Relaxed structures: P63/m Ti3Se4(10-10) on Fm-3m SrF2(111)

2 cells of Ti3Se4(10-10) on 5 of SrF2(111), with [0001] along [1-21]; the film is strained by +3.5% and −0.9% in the plane and −0.8% along its normal. The learned potential PET-MAD placed the film on the substrate, for up to three pairs of terminations. DFT then relaxed up to 6 Å on each side of the interface, with the rest of the substrate held and the rest of the film rigid, and the same atoms of each slab alone.

The interface (60 F, 32 Se, 30 Sr and 24 Ti atoms), relaxed in r2SCAN+rVV10:
146
Lattice="0 7.0715 0 -10.2068 -3.5358 0 0 0 50.4" pbc="T T F"
F -10.202 -3.534 7.394
F -8.161 0.002 7.394
F -4.078 0.002 7.394
F -6.12 3.538 7.394
F -2.037 3.538 7.394
Sr -8.164 -2.358 8.21
Sr -10.205 1.178 8.21
Sr -6.122 1.178 8.21
Sr -2.039 1.178 8.21
Sr -4.081 4.714 8.21
F -10.203 -1.179 9.048
F -6.12 -1.179 9.048
F -8.162 2.357 9.048
F -4.079 2.357 9.048
F -2.038 5.893 9.048
F -8.164 -2.356 10.686
F -10.205 1.18 10.686
F -6.123 1.18 10.686
F -2.04 1.18 10.686
F -4.081 4.716 10.686
Sr -6.126 -1.178 11.526
Sr -8.168 2.357 11.526
Sr -4.085 2.357 11.526
Sr -0.002 2.357 11.526
Sr -2.043 5.893 11.526
F -8.165 0 12.362
F -4.083 0 12.362
F 0 0 12.362
F -6.124 3.536 12.362
F -2.041 3.536 12.362
F -6.124 -1.179 14.029
F -8.165 2.357 14.029
F -4.083 2.357 14.029
F 0 2.357 14.029
F -2.041 5.893 14.029
Sr -8.165 0 14.863
Sr -4.083 0 14.863
Sr 0 0 14.863
Sr -6.124 3.536 14.863
Sr -2.041 3.536 14.863
F -8.165 -2.357 15.696
F -6.124 1.179 15.696
F -2.041 1.179 15.696
F -4.083 4.714 15.696
F 0 4.714 15.696
F -8.165 0 17.363
F -4.083 0 17.363
F 0 0 17.363
F -6.124 3.536 17.363
F -2.041 3.536 17.363
Sr -8.165 -2.357 18.196
Sr -6.124 1.179 18.196
Sr -2.041 1.179 18.196
Sr -4.083 4.714 18.196
Sr 0 4.714 18.196
F -6.124 -1.179 19.029
F -8.165 2.357 19.029
F -4.083 2.357 19.029
F 0 2.357 19.029
F -2.041 5.893 19.029
F -8.165 -2.357 20.696
F -6.124 1.179 20.696
F -2.041 1.179 20.696
F -4.083 4.714 20.696
F 0 4.714 20.696
Sr -6.13 -1.149 21.492
Sr -8.181 2.34 21.495
Sr -4.058 2.375 21.532
Sr -2.037 5.865 21.546
Sr -0.014 2.349 21.56
F -4.069 0.021 22.336
F -6.149 3.565 22.285
F -8.163 -0.005 22.357
F -2.041 3.51 22.407
F -0.001 7.037 22.399
F -10.136 -1.148 24.006
F -6.115 -1.071 23.976
F -8.122 2.287 23.974
F -4.174 2.451 24.034
F -2.133 5.739 24.029
Sr -6.243 3.605 24.673
Sr -3.998 0.04 24.766
Sr -8.197 -0.032 24.865
Sr -10.177 3.472 24.863
Sr -2.009 3.51 25.023
F -1.965 1.137 25.077
F -8.168 -2.366 25.559
F -10.15 1.16 25.583
F -6.029 1.349 25.801
F -4.464 4.801 25.783
Ti -5.326 1.353 27.652
Ti -4.912 5.242 27.706
Se -2.941 1.664 27.953
Se -2.518 5.169 28.17
Se -6.295 3.349 28.801
Se -6.393 -0.305 29.023
Ti -3.83 -0.22 29.599
Ti -3.805 3.446 29.637
Se -1.597 -0.155 31.143
Se -1.592 3.364 31.121
Se -4.604 1.605 31.357
Se -4.605 5.13 31.407
Se -8.38 -1.947 31.527
Se -8.367 1.599 31.516
Ti -6.537 -0.184 31.617
Ti -6.518 3.374 31.589
Ti -0.642 1.613 32.695
Ti -0.636 5.132 32.678
Ti -3.457 -0.171 32.925
Ti -3.443 3.372 32.919
Ti -7.727 -1.947 33.993
Ti -7.727 1.589 33.993
Se -5.888 -0.176 34.067
Se -5.888 3.36 34.067
Se -9.67 -0.16 34.171
Se -9.67 3.376 34.171
Se -2.501 1.597 34.477
Se -2.501 5.132 34.477
Ti -0.247 1.608 35.898
Ti -0.247 5.143 35.898
Se -7.979 -1.931 36.613
Se -7.979 1.605 36.613
Se -1.216 -0.159 37.436
Se -1.216 3.377 37.436
Ti -8.948 -0.155 38.153
Ti -8.948 3.381 38.153
Se -6.734 -0.159 39.68
Se -6.734 3.376 39.68
Se -3.43 1.609 39.775
Se -3.43 5.145 39.775
Se -9.816 -1.924 39.854
Se -9.816 1.611 39.854
Ti -1.56 -0.159 39.998
Ti -1.56 3.376 39.998
Ti -5.775 -1.926 41.265
Ti -5.775 1.609 41.265
Ti -8.671 -0.159 41.367
Ti -8.671 3.376 41.367
Ti -2.782 1.615 42.137
Ti -2.782 5.151 42.137
Se -0.967 -0.156 42.511
Se -0.967 3.38 42.511
Se -4.568 -0.158 42.811
Se -4.568 3.377 42.811
Se -7.731 -1.924 42.892
Se -7.731 1.612 42.892

The strained slab of P63/m Ti3Se4(10-10) alone (32 Se and 24 Ti atoms), relaxed in r2SCAN+rVV10:
56
Lattice="0 7.0715 0 -10.2068 -3.5358 0 0 0 28.8" pbc="T T F"
Ti -5.104 1.36 6.807
Ti -5.103 5.3 6.807
Se -2.764 1.585 7.124
Se -2.762 5.079 7.123
Se -6.292 3.331 7.884
Se -6.476 -0.206 8.098
Ti -3.898 -0.206 8.679
Ti -3.808 3.333 8.735
Se -1.635 -0.202 10.206
Se -1.615 3.334 10.187
Se -4.649 1.57 10.466
Se -4.65 5.091 10.466
Se -8.419 -1.981 10.594
Se -8.42 1.572 10.595
Ti -6.597 -0.206 10.69
Ti -6.565 3.33 10.659
Ti -0.688 1.569 11.754
Ti -0.688 5.102 11.754
Ti -3.486 -0.206 11.988
Ti -3.469 3.33 11.98
Ti -7.766 -1.983 13.064
Se -5.927 -0.211 13.138
Ti -7.766 1.553 13.064
Se -5.927 3.324 13.138
Se -9.709 -0.196 13.242
Se -9.709 3.34 13.242
Se -2.54 1.561 13.548
Se -2.54 5.096 13.548
Ti -0.286 1.572 14.969
Ti -0.286 5.108 14.969
Se -8.017 -1.967 15.684
Se -8.017 1.569 15.684
Se -1.254 -0.195 16.507
Se -1.254 3.341 16.507
Ti -8.987 -0.191 17.224
Ti -8.987 3.345 17.224
Se -6.773 -0.195 18.751
Se -3.469 1.573 18.846
Se -6.773 3.341 18.751
Se -3.469 5.109 18.846
Se -9.855 -1.96 18.925
Se -9.855 1.575 18.925
Ti -1.599 -0.195 19.069
Ti -1.599 3.34 19.069
Ti -5.814 -1.962 20.336
Ti -5.814 1.574 20.336
Ti -8.71 -0.195 20.438
Ti -8.71 3.341 20.438
Ti -2.821 1.579 21.208
Ti -2.821 5.115 21.208
Se -1.006 -0.191 21.582
Se -1.006 3.344 21.582
Se -4.607 -0.194 21.882
Se -4.607 3.342 21.882
Se -7.77 -1.96 21.963
Se -7.77 1.576 21.963

The interface (60 F, 32 Se, 30 Sr and 24 Ti atoms), relaxed in r2SCAN+rVV10:
146
Lattice="0 7.0715 0 -10.2068 -3.5358 0 0 0 50.4" pbc="T T F"
F -10.202 -3.534 7.425
F -8.161 0.002 7.425
F -4.078 0.002 7.425
F -6.12 3.538 7.425
F -2.037 3.538 7.425
Sr -8.164 -2.358 8.24
Sr -10.205 1.178 8.24
Sr -6.122 1.178 8.24
Sr -2.039 1.178 8.24
Sr -4.081 4.714 8.24
F -10.203 -1.179 9.079
F -6.12 -1.179 9.079
F -8.162 2.357 9.079
F -4.079 2.357 9.079
F -2.038 5.893 9.079
F -8.164 -2.356 10.717
F -10.205 1.18 10.717
F -6.123 1.18 10.717
F -2.04 1.18 10.717
F -4.081 4.716 10.717
Sr -6.126 -1.178 11.557
Sr -8.168 2.357 11.557
Sr -4.085 2.357 11.557
Sr -0.002 2.357 11.557
Sr -2.043 5.893 11.557
F -8.165 0 12.393
F -4.083 0 12.393
F 0 0 12.393
F -6.124 3.536 12.393
F -2.041 3.536 12.393
F -6.124 -1.179 14.06
F -8.165 2.357 14.06
F -4.083 2.357 14.06
F 0 2.357 14.06
F -2.041 5.893 14.06
Sr -8.165 0 14.893
Sr -4.083 0 14.893
Sr 0 0 14.893
Sr -6.124 3.536 14.893
Sr -2.041 3.536 14.893
F -8.165 -2.357 15.727
F -6.124 1.179 15.727
F -2.041 1.179 15.727
F -4.083 4.714 15.727
F 0 4.714 15.727
F -8.165 0 17.393
F -4.083 0 17.393
F 0 0 17.393
F -6.124 3.536 17.393
F -2.041 3.536 17.393
Sr -8.165 -2.357 18.227
Sr -6.124 1.179 18.227
Sr -2.041 1.179 18.227
Sr -4.083 4.714 18.227
Sr 0 4.714 18.227
F -6.124 -1.179 19.06
F -8.165 2.357 19.06
F -4.083 2.357 19.06
F 0 2.357 19.06
F -2.041 5.893 19.06
F -8.165 -2.357 20.727
F -6.124 1.179 20.727
F -2.041 1.179 20.727
F -4.083 4.714 20.727
F 0 4.714 20.727
Sr -10.202 -1.201 21.537
Sr -6.121 -1.155 21.53
Sr -4.084 2.386 21.547
Sr -8.156 2.344 21.588
Sr -2.056 5.877 21.599
F -8.173 -0.012 22.375
F -4.083 0.072 22.379
F -2.015 3.499 22.368
F -6.131 3.597 22.392
F -0.003 6.985 22.462
F -10.143 -1.275 23.968
F -6.103 -1.022 23.993
F -4.123 2.541 24.049
F -7.878 2.234 24.12
F -2.409 5.683 24.112
Sr -1.929 3.421 24.842
Sr -8.21 -0.091 24.854
Sr -4.11 0.141 24.862
Sr -10.175 3.503 24.931
Sr -6.125 3.679 24.887
F -10.175 1.153 25.058
F -2.02 1.102 25.246
F -8.172 -2.382 25.497
F -5.465 1.706 26.297
F -5.14 -1.663 26.354
Se -0.309 1.859 27.901
Se -3.364 3.577 27.93
Se -3.35 0.073 28.016
Se -0.329 5.394 27.954
Se -7.155 0.039 28.285
Ti -5.27 1.798 28.336
Se -7.122 3.607 28.305
Ti -5.227 -1.691 28.358
Ti -9.595 0.068 29.468
Ti -9.589 3.628 29.468
Ti -2.286 1.842 29.556
Ti -2.32 5.364 29.566
Ti -6.511 0.073 30.751
Se -4.667 1.836 30.813
Ti -6.506 3.598 30.767
Se -4.665 5.367 30.835
Se -8.435 -1.694 30.96
Se -8.438 1.842 30.951
Se -1.325 0.073 31.144
Se -1.331 3.603 31.147
Ti -9.28 0.073 32.653
Ti -9.28 3.609 32.653
Se -6.804 0.07 33.368
Se -6.804 3.606 33.368
Se -0.041 1.842 34.192
Se -0.041 5.378 34.192
Ti -7.773 -1.69 34.908
Ti -7.773 1.846 34.908
Se -5.516 -1.686 36.336
Se -5.516 1.85 36.336
Se -8.551 0.075 36.636
Se -8.551 3.611 36.636
Se -2.127 0.089 36.743
Se -2.127 3.625 36.743
Ti -0.291 1.864 36.815
Ti -0.291 5.4 36.815
Ti -4.601 0.094 37.908
Ti -4.601 3.63 37.908
Ti -7.346 -1.687 38.138
Ti -7.346 1.849 38.138
Ti -1.435 0.089 39.188
Ti -1.435 3.625 39.188
Se -9.809 -1.68 39.282
Se -9.809 1.856 39.282
Se -3.38 1.857 39.379
Se -3.38 5.393 39.379
Se -6.422 0.083 39.699
Se -6.422 3.619 39.699
Ti -4.182 0.086 41.141
Ti -4.182 3.621 41.141
Se -1.626 0.09 41.857
Se -1.626 3.626 41.857
Se -5.268 -1.679 42.706
Se -5.268 1.856 42.706
Ti -2.921 1.86 42.974
Ti -2.921 5.396 42.974

The strained slab of P63/m Ti3Se4(10-10) alone (32 Se and 24 Ti atoms), relaxed in r2SCAN+rVV10:
56
Lattice="0 7.0715 0 -10.2068 -3.5358 0 0 0 28.8" pbc="T T F"
Se -3.417 0.088 6.923
Se -0.28 1.858 6.858
Se -3.417 3.623 6.923
Se -0.28 5.394 6.858
Se -7.029 0.088 7.24
Se -7.029 3.624 7.24
Ti -5.186 -1.681 7.551
Ti -5.186 1.854 7.551
Ti -9.526 0.089 8.372
Ti -9.526 3.625 8.372
Ti -2.242 1.853 8.493
Ti -2.242 5.389 8.493
Ti -6.463 0.09 9.744
Ti -6.463 3.626 9.744
Se -8.394 -1.679 9.9
Se -8.394 1.857 9.9
Se -4.575 1.858 9.929
Se -4.575 5.394 9.929
Se -1.269 0.088 10.064
Se -1.269 3.623 10.064
Ti -9.258 0.088 11.607
Ti -9.258 3.624 11.607
Se -6.782 0.086 12.322
Se -6.782 3.621 12.322
Se -0.019 1.857 13.145
Se -0.019 5.393 13.145
Ti -7.752 -1.675 13.862
Ti -7.752 1.861 13.862
Se -5.495 -1.67 15.289
Se -5.495 1.866 15.289
Se -8.529 0.09 15.589
Se -8.529 3.626 15.589
Se -2.106 0.105 15.696
Se -2.106 3.64 15.696
Ti -0.269 1.88 15.768
Ti -0.269 5.415 15.768
Ti -4.579 0.109 16.861
Ti -4.579 3.645 16.861
Ti -7.324 -1.672 17.091
Ti -7.324 1.864 17.091
Ti -1.414 0.105 18.141
Ti -1.414 3.64 18.141
Se -9.787 -1.664 18.236
Se -9.787 1.871 18.236
Se -3.358 1.872 18.332
Se -3.358 5.408 18.332
Se -6.4 0.099 18.653
Se -6.4 3.634 18.653
Ti -4.16 0.101 20.094
Ti -4.16 3.637 20.094
Se -1.604 0.106 20.81
Se -1.604 3.641 20.81
Se -5.247 -1.664 21.659
Se -5.247 1.872 21.659
Ti -2.9 1.876 21.928
Ti -2.9 5.412 21.928

The interface (60 F, 32 Se, 30 Sr and 24 Ti atoms), relaxed in r2SCAN+rVV10:
146
Lattice="0 7.0715 0 -10.2068 -3.5358 0 0 0 51.84" pbc="T T F"
F -10.202 -3.534 6.666
F -8.161 0.002 6.666
F -4.078 0.002 6.666
F -6.12 3.538 6.666
F -2.037 3.538 6.666
Sr -8.164 -2.358 7.481
Sr -10.205 1.178 7.481
Sr -6.122 1.178 7.481
Sr -2.039 1.178 7.481
Sr -4.081 4.714 7.481
F -10.203 -1.179 8.32
F -6.12 -1.179 8.32
F -8.162 2.357 8.32
F -4.079 2.357 8.32
F -2.038 5.893 8.32
F -8.164 -2.356 9.958
F -10.205 1.18 9.958
F -6.123 1.18 9.958
F -2.04 1.18 9.958
F -4.081 4.716 9.958
Sr -6.126 -1.178 10.797
Sr -8.168 2.357 10.797
Sr -4.085 2.357 10.797
Sr -0.002 2.357 10.797
Sr -2.043 5.893 10.797
F -8.165 0 11.634
F -4.083 0 11.634
F 0 0 11.634
F -6.124 3.536 11.634
F -2.041 3.536 11.634
F -6.124 -1.179 13.301
F -8.165 2.357 13.301
F -4.083 2.357 13.301
F 0 2.357 13.301
F -2.041 5.893 13.301
Sr -8.165 0 14.134
Sr -4.083 0 14.134
Sr 0 0 14.134
Sr -6.124 3.536 14.134
Sr -2.041 3.536 14.134
F -8.165 -2.357 14.968
F -6.124 1.179 14.968
F -2.041 1.179 14.968
F -4.083 4.714 14.968
F 0 4.714 14.968
F -8.165 0 16.634
F -4.083 0 16.634
F 0 0 16.634
F -6.124 3.536 16.634
F -2.041 3.536 16.634
Sr -8.165 -2.357 17.468
Sr -6.124 1.179 17.468
Sr -2.041 1.179 17.468
Sr -4.083 4.714 17.468
Sr 0 4.714 17.468
F -6.124 -1.179 18.301
F -8.165 2.357 18.301
F -4.083 2.357 18.301
F 0 2.357 18.301
F -2.041 5.893 18.301
F -8.165 -2.357 19.968
F -6.124 1.179 19.968
F -2.041 1.179 19.968
F -4.083 4.714 19.968
F 0 4.714 19.968
Sr -6.125 -1.177 20.803
Sr -8.166 2.357 20.8
Sr -4.082 2.358 20.804
Sr 0 2.357 20.804
Sr -2.042 5.892 20.805
F -8.166 0.004 21.64
F -4.083 0 21.643
F -10.204 3.535 21.643
F -6.127 3.537 21.642
F -2.041 3.533 21.646
F -10.191 -1.173 23.277
F -6.141 -1.17 23.275
F -8.162 2.353 23.277
F -4.093 2.357 23.278
F -2.033 5.888 23.277
Sr -8.166 -0.002 24.122
Sr -4.084 0.01 24.122
Sr -10.201 3.531 24.119
Sr -6.128 3.532 24.116
Sr -2.04 3.541 24.129
F -10.198 1.179 24.946
F -2.015 1.179 24.854
F -4.111 4.729 24.857
F -8.161 -2.36 24.958
F -6.133 1.178 24.962
Se -3.44 2.8 27.346
Se -2.766 -0.737 27.422
Ti -3.343 1.007 28.98
Ti -3.343 4.588 28.984
Se -1.274 1.047 30.352
Se -1.273 4.55 30.354
Se -4.459 -0.739 30.563
Se -4.434 2.796 30.615
Se -8.118 -0.738 30.701
Se -8.134 2.798 30.694
Ti -6.331 1.049 30.997
Ti -6.33 4.545 30.998
Ti -0.331 2.797 31.936
Ti -0.34 6.336 31.92
Ti -3.169 1.026 32.115
Ti -3.171 4.564 32.115
Ti -7.449 -0.737 33.19
Ti -7.442 2.799 33.179
Se -9.377 -2.506 33.391
Se -9.378 1.036 33.39
Se -5.583 1.026 33.383
Se -5.583 4.571 33.384
Se -2.233 -0.744 33.679
Se -2.233 2.792 33.679
Ti -10.186 -0.733 35.1
Ti -10.186 2.803 35.1
Se -7.711 -0.735 35.815
Se -7.711 2.8 35.815
Se -0.948 1.037 36.638
Se -0.948 4.572 36.638
Ti -8.68 -2.495 37.355
Ti -8.68 1.04 37.355
Se -6.423 1.045 38.782
Se -6.423 4.581 38.782
Se -9.458 -0.73 39.082
Se -9.458 2.805 39.082
Se -3.034 -0.716 39.19
Se -3.034 2.82 39.19
Ti -1.184 1.044 39.301
Ti -1.184 4.58 39.301
Ti -5.494 -0.724 40.38
Ti -5.494 2.812 40.38
Ti -8.267 -2.495 40.553
Ti -8.267 1.04 40.553
Ti -2.281 -0.721 41.502
Ti -2.281 2.815 41.502
Se -0.495 1.046 41.811
Se -0.495 4.581 41.811
Se -4.184 1.045 41.962
Se -4.184 4.581 41.962
Se -7.4 -0.726 42.143
Se -7.4 2.81 42.143
Ti -5.36 -0.723 43.547
Ti -5.36 2.812 43.547
Se -5.59 1.046 45.185
Se -5.59 4.581 45.185

The strained slab of P63/m Ti3Se4(10-10) alone (32 Se and 24 Ti atoms), relaxed in r2SCAN+rVV10:
56
Lattice="0 7.0715 0 -10.2068 -3.5358 0 0 0 32" pbc="T T F"
Se -3.055 -0.732 7.106
Se -3.08 2.803 7.103
Ti -3.339 1.035 8.723
Ti -3.339 4.573 8.723
Se -1.275 1.036 10.091
Se -1.275 4.571 10.091
Se -4.46 -0.734 10.328
Se -4.459 2.802 10.33
Se -8.135 -0.732 10.441
Se -8.135 2.803 10.441
Ti -6.339 1.035 10.747
Ti -6.339 4.569 10.746
Ti -0.343 2.804 11.671
Ti -0.343 6.34 11.67
Ti -3.175 1.033 11.85
Ti -3.176 4.568 11.85
Ti -7.453 -0.731 12.927
Ti -7.453 2.803 12.926
Se -9.387 -2.498 13.132
Se -9.387 1.038 13.132
Se -5.589 1.036 13.129
Se -5.59 4.572 13.128
Se -2.247 -0.739 13.417
Se -2.247 2.797 13.417
Ti -10.2 -0.728 14.838
Ti -10.2 2.808 14.838
Se -7.724 -0.73 15.553
Se -7.724 2.806 15.553
Se -0.962 1.042 16.377
Se -0.962 4.577 16.377
Ti -8.694 -2.49 17.093
Ti -8.694 1.046 17.093
Se -6.437 1.05 18.521
Se -6.437 4.586 18.521
Se -9.472 -0.725 18.821
Se -9.472 2.81 18.821
Se -3.048 -0.711 18.928
Se -3.048 2.825 18.928
Ti -1.198 1.049 19.04
Ti -1.198 4.585 19.04
Ti -5.508 -0.719 20.118
Ti -5.508 2.817 20.118
Ti -8.281 -2.49 20.291
Ti -8.281 1.045 20.291
Ti -2.295 -0.716 21.241
Ti -2.295 2.82 21.241
Se -0.509 1.051 21.55
Se -0.509 4.586 21.55
Se -4.197 1.05 21.701
Se -4.197 4.586 21.701
Se -7.413 -0.721 21.882
Se -7.413 2.815 21.882
Ti -5.374 -0.718 23.286
Ti -5.374 2.817 23.286
Se -5.604 1.051 24.924
Se -5.604 4.587 24.924
